Relaxed surfaces of ZrIrPt2 (P4/mmm)

Miller indices refer to the conventional cell with roughly a = 4.0 Å, c = 4.0 Å. A slab's termination, or an adsorbate's site, needn't be the most stable one. Unless it was free, the lattice is the bulk crystal's, which may come from another functional.

A (111) slab (4 Ir, 8 Pt and 4 Zr atoms), relaxed in RPBE:
16
Lattice="5.6744 0 0 2.8372 4.9831 0 0 0 21.9972" pbc="T T F"
Pt 1.425 0.997 7.504
Pt 4.25 0.997 7.504
Ir 2.837 3.435 7.572
Zr 5.674 3.422 7.561
Zr 2.837 1.795 9.729
Ir 5.674 1.79 9.844
Pt 4.26 4.288 9.853
Pt 7.089 4.288 9.853
Pt 4.26 2.584 12.144
Pt 7.089 2.584 12.144
Ir 2.837 0.099 12.153
Zr 5.674 0.094 12.268
Ir 2.837 3.437 14.425
Zr 5.674 3.451 14.436
Pt 1.413 0.892 14.493
Pt 4.262 0.892 14.493

A (111) slab with CO added as an adsorbate (1 C, 4 Ir, 1 O, 8 Pt and 4 Zr atoms), relaxed in RPBE with the first 8 atoms held:
18
Lattice="5.6744 0 0 2.8372 4.9831 0 0 0 21.9972" pbc="T T F"
Pt 1.425 0.997 6.254
Pt 4.25 0.997 6.254
Ir 2.837 3.435 6.322
Zr 5.674 3.422 6.311
Zr 2.837 1.795 8.479
Ir 5.674 1.79 8.594
Pt 4.26 4.288 8.603
Pt 7.089 4.288 8.603
Ir 2.838 0.14 10.913
Pt 4.25 2.647 10.925
Pt 7.1 2.647 10.924
Zr 5.675 0.165 10.984
Pt 1.412 0.914 13.228
Pt 4.263 0.912 13.228
Zr 5.675 3.472 13.175
Ir 2.839 3.344 13.366
C 2.839 3.535 15.21
O 2.838 3.652 16.37
